Relaxed structures from a DFT study of Y on W's site at the coherent twin boundary on (112) in W (Im-3m)

They can include metastable forms and reference structures, such as a clean host or a free molecule. Learned potentials proposed many of the starting structures, and made any amorphous part.

A guest at one site (W167Y), relaxed in r2SCAN with the slip held:
168
Lattice="0 -8.9631 0 8.2331 4.4815 0 0 0 36.4246" pbc="T T T"
W 0.913 -6.722 1.193
W 3.662 -6.722 1.191
W 0.916 -2.241 1.194
W 3.659 -2.241 1.193
W 6.403 -2.241 1.192
W 6.405 2.241 1.193
W 0.003 -4.481 2.486
W 2.748 -4.482 2.483
W 5.495 -4.478 2.482
W 0.003 0 2.486
W 2.748 0 2.483
W 5.495 -0.003 2.482
W 1.84 -6.722 3.771
W 1.834 -2.241 3.781
W 4.578 -2.241 3.783
W 7.325 -2.241 3.784
W 4.579 2.241 3.776
W 7.321 2.241 3.777
W 0.926 -4.474 5.061
W 3.676 -4.487 5.053
W 6.407 -4.488 5.065
W 0.926 -0.008 5.061
W 3.676 0.005 5.053
W 6.407 0.006 5.065
W 8.215 -2.241 6.314
W 2.746 -6.722 6.355
W 2.74 -2.241 6.372
W 5.473 -2.241 6.368
W 5.489 2.241 6.359
W 8.217 2.241 6.364
W 4.582 -4.487 7.638
W 7.307 -4.488 7.635
W 1.864 -4.422 7.612
W 1.864 -0.059 7.612
W 4.582 0.006 7.638
W 7.307 0.006 7.635
Y 0.876 -6.722 9.022
W 3.756 -6.722 9.022
W 0.895 -2.241 9.022
W 3.655 -2.241 9.022
W 6.272 -2.241 9.022
W 6.401 2.241 9.022
W 4.582 -4.487 10.407
W 7.307 -4.488 10.41
W 1.864 -4.422 10.432
W 1.864 -0.059 10.432
W 4.582 0.006 10.407
W 7.307 0.006 10.41
W 2.746 -6.722 11.69
W 2.74 -2.241 11.672
W 5.473 -2.241 11.677
W 8.215 -2.241 11.731
W 5.489 2.241 11.686
W 8.217 2.241 11.681
W 0.926 -4.474 12.984
W 3.676 -4.487 12.992
W 6.407 -4.488 12.98
W 0.926 -0.008 12.984
W 3.676 0.005 12.992
W 6.407 0.006 12.98
W 1.84 -6.722 14.274
W 1.834 -2.241 14.264
W 4.578 -2.241 14.262
W 7.325 -2.241 14.261
W 4.579 2.241 14.269
W 7.321 2.241 14.268
W 0.003 -4.481 15.559
W 2.748 -4.482 15.562
W 5.495 -4.478 15.562
W 0.003 0 15.559
W 2.748 0 15.562
W 5.495 -0.003 15.562
W 0.913 -6.722 16.851
W 3.662 -6.722 16.853
W 0.916 -2.241 16.851
W 3.659 -2.241 16.852
W 6.403 -2.241 16.852
W 6.405 2.241 16.852
W 1.83 -4.482 18.145
W 4.574 -4.482 18.146
W 7.319 -4.483 18.146
W 1.83 0.001 18.145
W 4.574 0 18.146
W 7.319 0.001 18.146
W 2.742 -6.722 19.437
W 2.742 -2.241 19.437
W 5.487 -2.241 19.436
W 8.231 -2.241 19.437
W 5.487 2.241 19.438
W 8.232 2.241 19.437
W 0.911 -4.481 20.731
W 3.656 -4.481 20.73
W 6.4 -4.482 20.73
W 0.911 0 20.731
W 3.656 0 20.73
W 6.4 0 20.73
W 1.823 -6.722 22.024
W 1.823 -2.241 22.024
W 4.568 -2.241 22.023
W 7.311 -2.241 22.024
W 4.567 2.241 22.024
W 7.311 2.241 22.024
W 2.735 -4.482 23.308
W 5.479 -4.482 23.308
W 8.223 -4.481 23.308
W 2.735 0 23.308
W 5.479 0 23.308
W 8.223 0 23.308
W 0.917 -6.722 24.606
W 3.661 -6.722 24.606
W 0.917 -2.241 24.605
W 3.661 -2.241 24.606
W 6.406 -2.241 24.606
W 6.406 2.241 24.605
W 1.826 -4.481 25.868
W 4.57 -4.482 25.867
W 7.315 -4.482 25.867
W 1.826 0 25.868
W 4.57 0 25.867
W 7.315 0 25.867
W 0.017 -6.722 27.235
W 2.762 -6.722 27.235
W 0.016 -2.241 27.235
W 2.761 -2.241 27.235
W 5.505 -2.241 27.235
W 5.505 2.241 27.235
W 1.826 -4.481 28.602
W 4.57 -4.482 28.602
W 7.315 -4.482 28.602
W 1.826 0 28.602
W 4.57 0 28.602
W 7.315 0 28.602
W 0.917 -6.722 29.863
W 3.661 -6.722 29.863
W 0.917 -2.241 29.864
W 3.661 -2.241 29.864
W 6.406 -2.241 29.863
W 6.406 2.241 29.864
W 2.735 -4.482 31.161
W 5.479 -4.482 31.161
W 8.223 -4.481 31.161
W 2.735 0 31.161
W 5.479 0 31.161
W 8.223 0 31.161
W 1.823 -6.722 32.446
W 1.823 -2.241 32.446
W 4.568 -2.241 32.446
W 7.311 -2.241 32.446
W 4.567 2.241 32.446
W 7.311 2.241 32.446
W 0.911 -4.481 33.739
W 3.656 -4.481 33.739
W 6.4 -4.482 33.739
W 0.911 0 33.739
W 3.656 0 33.739
W 6.4 0 33.739
W 2.742 -6.722 35.032
W 2.742 -2.241 35.032
W 5.487 -2.241 35.033
W 8.231 -2.241 35.032
W 5.487 2.241 35.031
W 8.232 2.241 35.032
W 1.83 -4.482 36.324
W 4.574 -4.482 36.324
W 7.319 -4.483 36.324
W 1.83 0.001 36.324
W 4.574 0 36.324
W 7.319 0.001 36.324

A guest at one site (W167Y), relaxed in r2SCAN with the slip held:
168
Lattice="0 -8.9631 0 8.2331 4.4815 0 0 0 36.4246" pbc="T T T"
W 0.914 -6.722 1.193
W 3.658 -6.723 1.19
W 0.914 -2.241 1.193
W 3.658 -2.24 1.19
W 6.406 -2.244 1.19
W 6.406 2.244 1.19
W 0 -4.482 2.48
W 2.745 -4.482 2.485
W 5.487 -4.482 2.488
W 0.005 0 2.493
W 2.75 0 2.475
W 5.488 0 2.482
W 1.835 -6.716 3.774
W 1.835 -2.247 3.774
W 4.586 -2.236 3.768
W 7.317 -2.236 3.775
W 4.586 2.236 3.768
W 7.317 2.236 3.775
W 0.905 0 5.03
W 0.911 -4.482 5.062
W 3.667 -4.482 5.07
W 6.406 -4.482 5.065
W 3.671 0 5.07
W 6.424 0 5.056
W 2.769 -6.67 6.343
W 2.769 -2.293 6.343
W 5.491 -2.241 6.362
W 8.229 -2.243 6.372
W 5.491 2.241 6.362
W 8.229 2.243 6.372
W 1.852 -4.482 7.644
W 4.608 -4.482 7.649
W 7.249 -4.482 7.643
W 4.708 0 7.635
W 7.333 0 7.629
Y 1.894 0 7.744
W 3.663 -6.686 9.044
W 3.663 -2.278 9.044
W 6.393 -2.237 9.041
W 6.393 2.237 9.041
W 0.88 -6.613 9.079
W 0.88 -2.35 9.079
W 1.833 -4.482 10.421
W 4.582 -4.482 10.397
W 7.351 -4.482 10.387
W 4.543 0 10.385
W 7.296 0 10.413
W 1.818 0 10.516
W 2.745 -6.709 11.688
W 2.745 -2.254 11.688
W 5.486 -2.243 11.674
W 8.216 -2.229 11.686
W 5.486 2.243 11.674
W 8.216 2.229 11.686
W 0.915 -4.482 12.982
W 3.667 -4.482 12.972
W 6.409 -4.482 12.972
W 0.923 0 12.974
W 3.679 0 12.982
W 6.4 0 12.976
W 1.836 -6.721 14.265
W 1.836 -2.242 14.265
W 4.58 -2.242 14.263
W 7.324 -2.244 14.262
W 4.58 2.242 14.263
W 7.324 2.244 14.262
W 0.001 -4.482 15.557
W 2.748 -4.482 15.556
W 5.49 -4.482 15.552
W 0.001 0 15.564
W 2.746 0 15.555
W 5.495 0 15.557
W 3.662 -6.723 16.848
W 3.662 -2.24 16.848
W 0.916 -6.721 16.851
W 0.916 -2.242 16.851
W 6.404 -2.24 16.851
W 6.404 2.24 16.851
W 1.832 -4.482 18.141
W 4.576 -4.482 18.142
W 7.32 -4.482 18.139
W 1.833 0 18.144
W 4.574 0 18.142
W 7.319 0 18.142
W 0.001 -6.723 19.434
W 2.746 -6.722 19.435
W 0.001 -2.24 19.434
W 2.746 -2.241 19.435
W 5.49 -2.241 19.434
W 5.49 2.241 19.434
W 0.915 -4.482 20.727
W 3.659 -4.482 20.727
W 6.403 -4.482 20.728
W 0.914 0 20.727
W 3.659 0 20.727
W 6.403 0 20.727
W 1.826 -6.722 22.02
W 1.826 -2.241 22.02
W 4.57 -2.241 22.021
W 7.315 -2.241 22.021
W 4.57 2.241 22.021
W 7.315 2.241 22.021
W 2.737 -4.482 23.305
W 5.481 -4.482 23.305
W 8.226 -4.482 23.306
W 2.737 0 23.306
W 5.482 0 23.306
W 8.226 0 23.305
W 0.919 -6.722 24.603
W 3.663 -6.722 24.603
W 0.919 -2.241 24.603
W 3.663 -2.241 24.603
W 6.408 -2.241 24.603
W 6.408 2.241 24.603
W 1.829 -4.482 25.865
W 4.572 -4.482 25.864
W 7.315 -4.482 25.864
W 1.828 0 25.865
W 4.571 0 25.864
W 7.316 0 25.866
W 0.014 -6.723 27.232
W 2.758 -6.722 27.231
W 0.014 -2.241 27.232
W 2.758 -2.241 27.231
W 5.503 -2.241 27.233
W 5.503 2.241 27.233
W 1.82 -4.482 28.6
W 4.565 -4.482 28.599
W 7.311 -4.482 28.599
W 1.82 0 28.601
W 4.566 0 28.599
W 7.31 0 28.601
W 0.912 -6.722 29.862
W 3.656 -6.722 29.861
W 0.912 -2.241 29.862
W 3.656 -2.241 29.861
W 6.401 -2.241 29.861
W 6.401 2.241 29.861
W 2.73 -4.482 31.159
W 5.474 -4.482 31.159
W 8.218 -4.482 31.16
W 2.731 0 31.159
W 5.473 0 31.159
W 8.218 0 31.16
W 1.818 -6.722 32.443
W 1.818 -2.241 32.443
W 4.563 -2.241 32.444
W 7.307 -2.24 32.443
W 4.563 2.241 32.444
W 7.307 2.24 32.443
W 0.907 -4.482 33.738
W 3.651 -4.482 33.737
W 6.396 -4.482 33.738
W 0.907 0 33.736
W 3.65 0 33.738
W 6.396 0 33.736
W 2.739 -6.723 35.031
W 2.739 -2.24 35.031
W 5.483 -2.24 35.029
W 8.229 -2.24 35.029
W 5.483 2.24 35.029
W 8.229 2.24 35.029
W 1.827 -4.482 36.323
W 4.571 -4.482 36.324
W 7.315 -4.482 36.324
W 1.825 0 36.326
W 4.573 0 36.322
W 7.314 0 36.323

A guest at one site (W167Y), relaxed in r2SCAN with the slip held:
168
Lattice="0 -8.9631 0 8.2331 4.4815 0 0 0 36.4246" pbc="T T T"
W 0.923 -6.722 1.18
W 3.662 -6.722 1.186
W 0.916 -2.241 1.194
W 3.659 -2.241 1.197
W 6.409 -2.241 1.2
W 6.405 2.241 1.19
W 0.005 -4.473 2.481
W 2.753 -4.485 2.475
W 5.484 -4.488 2.48
W 0.005 -0.008 2.481
W 2.753 0.003 2.475
W 5.484 0.007 2.48
W 7.3 -2.241 3.721
W 1.841 -6.722 3.77
W 1.833 -2.241 3.787
W 4.567 -2.241 3.781
W 4.578 2.241 3.772
W 7.305 2.241 3.777
W 0.941 -4.424 5.047
W 0.941 -0.058 5.047
W 3.665 -4.482 5.069
W 6.394 -4.494 5.071
W 3.665 0.001 5.069
W 6.394 0.012 5.071
W 2.801 -6.722 6.374
W 2.753 -2.241 6.392
W 5.409 -2.241 6.385
Y 8.217 -2.241 6.4
W 5.465 2.241 6.375
W 8.229 2.241 6.383
W 1.853 -4.468 7.664
W 4.575 -4.481 7.665
W 7.293 -4.546 7.702
W 1.853 -0.014 7.664
W 4.575 -0.001 7.665
W 7.293 0.064 7.702
W 3.649 -6.722 9.041
W 6.391 2.241 9.023
W 0.931 -6.722 9.098
W 0.914 -2.241 9.051
W 3.642 -2.241 9.051
W 6.378 -2.241 9.063
W 1.84 -4.477 10.418
W 4.583 -4.484 10.409
W 7.33 -4.479 10.429
W 1.84 -0.005 10.418
W 4.583 0.003 10.409
W 7.33 -0.003 10.429
W 0.002 -6.722 11.691
W 2.75 -6.722 11.68
W 2.746 -2.241 11.676
W 5.491 -2.241 11.675
W 5.491 2.241 11.675
W 8.231 2.241 11.674
W 0.932 -4.481 12.978
W 3.675 -4.481 12.975
W 6.416 -4.481 12.976
W 0.932 -0.001 12.978
W 3.675 0 12.975
W 6.416 -0.001 12.976
W 1.84 -6.722 14.262
W 1.838 -2.241 14.259
W 4.583 -2.241 14.259
W 7.328 -2.241 14.26
W 4.583 2.241 14.261
W 7.327 2.241 14.259
W 0.005 -4.481 15.556
W 2.751 -4.481 15.555
W 5.494 -4.482 15.555
W 0.005 0 15.556
W 2.751 0 15.555
W 5.494 0 15.555
W 0.917 -6.722 16.847
W 3.662 -6.722 16.847
W 0.917 -2.241 16.847
W 3.661 -2.241 16.847
W 6.405 -2.241 16.848
W 6.405 2.241 16.847
W 1.83 -4.482 18.14
W 4.574 -4.482 18.14
W 7.319 -4.481 18.14
W 1.83 0 18.14
W 4.574 0 18.14
W 7.319 0 18.14
W 2.742 -6.722 19.432
W 2.742 -2.241 19.432
W 5.487 -2.241 19.432
W 8.231 -2.241 19.432
W 5.487 2.241 19.432
W 8.231 2.241 19.432
W 0.91 -4.482 20.725
W 3.654 -4.482 20.725
W 6.398 -4.482 20.725
W 0.91 0 20.725
W 3.654 0 20.725
W 6.398 0 20.725
W 1.82 -6.722 22.019
W 1.82 -2.241 22.019
W 4.565 -2.241 22.019
W 7.309 -2.241 22.019
W 4.565 2.241 22.019
W 7.309 2.241 22.019
W 2.731 -4.482 23.303
W 5.475 -4.482 23.304
W 8.219 -4.482 23.303
W 2.731 0 23.303
W 5.475 0 23.304
W 8.219 0 23.303
W 0.912 -6.722 24.601
W 3.656 -6.722 24.601
W 0.911 -2.241 24.601
W 3.656 -2.241 24.601
W 6.4 -2.241 24.601
W 6.4 2.241 24.602
W 1.819 -4.481 25.862
W 4.563 -4.482 25.863
W 7.308 -4.481 25.863
W 1.819 0 25.862
W 4.563 0 25.863
W 7.308 0 25.863
W 0.008 -6.722 27.23
W 2.753 -6.722 27.231
W 0.009 -2.241 27.231
W 2.753 -2.241 27.23
W 5.497 -2.241 27.231
W 5.497 2.241 27.232
W 1.826 -4.482 28.597
W 4.571 -4.481 28.598
W 7.314 -4.481 28.598
W 1.826 0 28.597
W 4.571 0 28.598
W 7.314 0 28.598
W 0.919 -6.722 29.86
W 3.662 -6.722 29.86
W 0.918 -2.241 29.86
W 3.662 -2.241 29.86
W 6.407 -2.241 29.861
W 6.407 2.241 29.86
W 2.738 -4.481 31.158
W 5.482 -4.482 31.157
W 8.227 -4.482 31.157
W 2.738 0 31.158
W 5.482 0 31.157
W 8.227 0 31.157
W 1.826 -6.722 32.442
W 1.826 -2.241 32.443
W 4.572 -2.241 32.443
W 7.315 -2.241 32.441
W 4.572 2.241 32.441
W 7.316 2.241 32.442
W 0.916 -4.482 33.736
W 3.66 -4.482 33.735
W 6.406 -4.482 33.735
W 0.916 0.001 33.736
W 3.66 0 33.735
W 6.406 0.001 33.735
W 0.001 -6.722 35.032
W 2.75 -6.722 35.028
W 0.004 -2.241 35.03
W 2.746 -2.241 35.03
W 5.49 -2.241 35.029
W 5.491 2.241 35.028
W 1.834 -4.482 36.322
W 4.581 -4.478 36.321
W 7.322 -4.482 36.324
W 1.834 0 36.322
W 4.581 -0.003 36.321
W 7.322 0.001 36.324

A guest at one site (W167Y), relaxed in r2SCAN with the slip held:
168
Lattice="0 -8.9631 0 8.2331 4.4815 0 0 0 36.4246" pbc="T T T"
Y 0.917 -6.722 1.214
W 3.729 -6.722 1.208
W 0.917 -2.241 1.212
W 3.68 -2.241 1.221
W 6.338 -2.241 1.214
W 6.386 2.241 1.201
W 2.766 -4.469 2.523
W 5.495 -4.48 2.523
W 2.766 -0.012 2.523
W 5.495 -0.001 2.523
W 8.215 0.062 2.544
W 8.215 4.42 2.544
W 1.854 -2.241 3.823
W 4.582 -2.241 3.829
W 7.319 -2.241 3.835
W 4.593 2.241 3.819
W 7.328 2.241 3.812
W 1.859 -6.722 3.878
W 0.925 -4.473 5.112
W 3.678 -4.474 5.112
W 6.41 -4.48 5.117
W 0.925 -0.009 5.112
W 3.678 -0.007 5.112
W 6.41 -0.002 5.117
W 2.742 -6.722 6.4
W 0.002 -2.241 6.404
W 2.746 -2.241 6.409
W 5.489 -2.241 6.413
W 8.226 -2.241 6.419
W 5.492 2.241 6.4
W 1.835 -4.48 7.668
W 4.576 -4.485 7.671
W 7.322 -4.483 7.672
W 1.835 -0.001 7.668
W 4.576 0.003 7.671
W 7.322 0.001 7.672
W 0.905 -6.722 9.036
W 3.65 -6.722 9.037
W 0.904 -2.241 9.038
W 3.648 -2.241 9.039
W 6.391 -2.241 9.039
W 6.393 2.241 9.038
W 1.837 -4.481 10.407
W 4.583 -4.481 10.408
W 7.327 -4.481 10.407
W 1.837 0 10.407
W 4.583 0 10.408
W 7.327 0 10.407
W 0.001 -6.722 11.668
W 2.745 -6.722 11.667
W 0.001 -2.241 11.668
W 2.745 -2.241 11.668
W 5.489 -2.241 11.668
W 5.49 2.241 11.667
W 0.927 -4.482 12.966
W 3.672 -4.482 12.966
W 6.416 -4.482 12.967
W 0.927 0 12.966
W 3.672 0 12.966
W 6.416 0 12.967
W 1.838 -6.722 14.25
W 1.838 -2.241 14.251
W 4.582 -2.241 14.251
W 7.326 -2.241 14.251
W 4.582 2.241 14.25
W 7.326 2.241 14.25
W 0.005 -4.482 15.545
W 2.749 -4.481 15.545
W 5.493 -4.481 15.545
W 0.005 0 15.545
W 2.749 0 15.545
W 5.493 0 15.545
W 0.917 -6.722 16.837
W 3.661 -6.722 16.838
W 0.916 -2.241 16.837
W 3.661 -2.241 16.838
W 6.405 -2.241 16.838
W 6.405 2.241 16.837
W 1.83 -4.482 18.13
W 4.574 -4.482 18.13
W 7.319 -4.481 18.13
W 1.83 0 18.13
W 4.574 0 18.13
W 7.319 0 18.13
W 2.743 -6.722 19.423
W 2.743 -2.241 19.423
W 5.487 -2.241 19.423
W 8.231 -2.241 19.423
W 5.487 2.241 19.423
W 8.231 2.241 19.423
W 0.91 -4.481 20.716
W 3.655 -4.482 20.716
W 6.399 -4.482 20.716
W 0.91 0 20.716
W 3.655 0 20.716
W 6.399 0 20.716
W 1.821 -6.722 22.01
W 1.822 -2.241 22.01
W 4.566 -2.241 22.01
W 7.31 -2.241 22.01
W 4.566 2.241 22.01
W 7.31 2.241 22.01
W 2.732 -4.481 23.294
W 5.477 -4.481 23.294
W 8.221 -4.481 23.294
W 2.732 0 23.294
W 5.477 0 23.294
W 8.221 0 23.294
W 0.913 -6.722 24.593
W 3.658 -6.722 24.592
W 0.913 -2.241 24.593
W 3.658 -2.241 24.592
W 6.402 -2.241 24.593
W 6.402 2.241 24.593
W 1.821 -4.481 25.854
W 4.565 -4.482 25.853
W 7.31 -4.482 25.854
W 1.821 0 25.854
W 4.565 0 25.853
W 7.31 0 25.854
W 0.011 -6.722 27.222
W 2.754 -6.722 27.222
W 0.011 -2.241 27.223
W 2.756 -2.241 27.222
W 5.501 -2.241 27.222
W 5.498 2.241 27.221
W 1.823 -4.482 28.59
W 4.568 -4.482 28.588
W 7.313 -4.482 28.59
W 1.823 0.001 28.59
W 4.568 0 28.588
W 7.313 0.001 28.59
W 0.912 -6.722 29.854
W 3.662 -6.722 29.851
W 0.916 -2.241 29.853
W 3.659 -2.241 29.853
W 6.401 -2.241 29.853
W 6.404 2.241 29.852
W 2.734 -4.481 31.149
W 5.48 -4.479 31.15
W 2.734 0 31.149
W 5.48 -0.003 31.15
W 8.222 -4.482 31.153
W 8.222 0.001 31.153
W 1.827 -6.722 32.426
W 1.82 -2.241 32.44
W 4.562 -2.241 32.443
W 7.312 -2.241 32.444
W 4.566 2.241 32.431
W 7.309 2.241 32.435
W 0.912 -4.473 33.728
W 3.66 -4.484 33.723
W 6.391 -4.489 33.728
W 0.912 -0.009 33.728
W 3.66 0.003 33.723
W 6.391 0.007 33.728
W 2.75 -6.722 35.016
W 2.74 -2.241 35.038
W 5.475 -2.241 35.03
W 8.21 -2.241 34.972
W 5.488 2.241 35.02
W 8.214 2.241 35.025
W 4.572 -4.482 36.324
W 7.302 -4.493 36.325
W 1.852 -4.421 36.303
W 1.852 -0.06 36.303
W 4.572 0 36.324
W 7.302 0.011 36.325

A guest at one site (W167Y), relaxed in r2SCAN with the slip held:
168
Lattice="0 -8.9631 0 8.2331 4.4815 0 0 0 36.4246" pbc="T T T"
W 0.893 -6.661 1.249
W 3.677 -6.71 1.228
W 0.893 -2.302 1.249
W 3.677 -2.253 1.228
W 6.407 -2.241 1.228
W 6.407 2.241 1.228
W 0.006 -4.482 2.515
W 2.766 -4.482 2.527
W 5.493 -4.482 2.533
W 8.23 -4.482 2.537
W 5.504 0 2.522
W 2.769 0 2.58
W 1.836 -6.714 3.826
W 1.836 -2.249 3.826
W 4.59 -2.247 3.826
W 7.32 -2.243 3.83
W 4.59 2.247 3.826
W 7.32 2.243 3.83
W 0.928 -4.482 5.104
W 3.672 -4.482 5.109
W 6.415 -4.482 5.113
W 0.92 0 5.117
W 3.671 0 5.099
W 6.419 0 5.101
W 2.742 -6.721 6.405
W 2.742 -2.242 6.405
W 5.485 -2.239 6.408
W 8.231 -2.241 6.409
W 5.485 2.239 6.408
W 8.231 2.241 6.409
W 1.834 -4.482 7.668
W 4.579 -4.482 7.669
W 7.321 -4.482 7.67
W 1.84 0 7.664
W 4.579 0 7.669
W 7.323 0 7.668
W 0.904 -6.723 9.037
W 3.648 -6.722 9.038
W 0.904 -2.24 9.037
W 3.648 -2.241 9.038
W 6.392 -2.241 9.038
W 6.392 2.241 9.038
W 1.837 -4.482 10.405
W 4.581 -4.482 10.405
W 7.325 -4.482 10.406
W 1.837 0 10.405
W 4.582 0 10.405
W 7.327 0 10.405
W 0.001 -6.722 11.666
W 2.745 -6.723 11.666
W 0.001 -2.241 11.666
W 2.745 -2.24 11.666
W 5.49 -2.241 11.667
W 5.49 2.241 11.667
W 0.928 -4.482 12.965
W 3.671 -4.482 12.965
W 6.416 -4.482 12.965
W 0.927 0 12.965
W 3.671 0 12.965
W 6.416 0 12.965
W 1.838 -6.722 14.249
W 1.838 -2.241 14.249
W 4.582 -2.241 14.249
W 7.326 -2.241 14.249
W 4.582 2.241 14.249
W 7.326 2.241 14.249
W 0.005 -4.482 15.543
W 2.749 -4.482 15.543
W 5.493 -4.482 15.543
W 0.005 0 15.543
W 2.749 0 15.543
W 5.493 0 15.543
W 0.916 -6.722 16.836
W 3.661 -6.722 16.836
W 0.916 -2.241 16.836
W 3.661 -2.241 16.836
W 6.405 -2.241 16.836
W 6.405 2.241 16.836
W 1.83 -4.482 18.128
W 4.574 -4.482 18.128
W 7.318 -4.482 18.129
W 1.83 0 18.128
W 4.574 0 18.128
W 7.318 0 18.128
W 2.743 -6.722 19.421
W 2.743 -2.241 19.421
W 5.487 -2.241 19.421
W 8.231 -2.241 19.421
W 5.487 2.241 19.421
W 8.231 2.241 19.421
W 0.91 -4.482 20.714
W 3.655 -4.482 20.714
W 6.399 -4.482 20.714
W 0.91 0 20.714
W 3.655 0 20.714
W 6.399 0 20.714
W 1.822 -6.722 22.008
W 1.822 -2.241 22.008
W 4.566 -2.241 22.008
W 7.31 -2.241 22.008
W 4.566 2.241 22.008
W 7.31 2.241 22.008
W 2.732 -4.482 23.292
W 5.476 -4.482 23.292
W 8.221 -4.482 23.292
W 2.732 0 23.292
W 5.476 0 23.292
W 8.221 0 23.292
W 0.914 -6.723 24.591
W 3.658 -6.722 24.591
W 0.914 -2.24 24.591
W 3.658 -2.241 24.591
W 6.403 -2.241 24.59
W 6.403 2.241 24.59
W 1.822 -4.482 25.851
W 4.565 -4.482 25.852
W 7.31 -4.482 25.852
W 1.822 0 25.852
W 4.567 0 25.851
W 7.311 0 25.852
W 0.012 -6.722 27.219
W 2.755 -6.723 27.22
W 0.012 -2.241 27.219
W 2.755 -2.24 27.22
W 5.5 -2.241 27.219
W 5.5 2.241 27.219
W 1.825 -4.482 28.589
W 4.569 -4.482 28.589
W 7.313 -4.482 28.588
W 1.819 0 28.593
W 4.571 0 28.587
W 7.313 0 28.588
W 3.661 -6.722 29.848
W 3.661 -2.241 29.848
W 6.407 -2.243 29.849
W 6.407 2.243 29.849
W 0.917 -6.721 29.852
W 0.917 -2.242 29.852
W 2.739 0 31.14
W 5.477 0 31.144
W 8.22 0 31.148
W 2.732 -4.482 31.153
W 5.474 -4.482 31.156
W 8.221 -4.482 31.158
W 1.823 -6.714 32.431
W 1.823 -2.249 32.431
W 4.572 -2.239 32.427
W 7.303 -2.234 32.431
W 4.572 2.239 32.427
W 7.303 2.234 32.431
W 0.893 -4.482 33.73
W 3.653 -4.482 33.742
W 6.388 -4.482 33.735
W 0.891 0 33.677
W 3.663 0 33.72
W 6.4 0 33.724
W 2.766 -6.661 35.008
W 2.766 -2.302 35.008
W 5.486 -2.24 35.029
W 8.215 -2.229 35.029
W 5.486 2.24 35.029
W 8.215 2.229 35.029
W 1.83 -4.482 36.341
W 4.593 -4.482 36.35
W 7.251 -4.482 36.344
Y 1.83 0 36.341
W 4.641 0 36.337
W 7.299 0 36.332
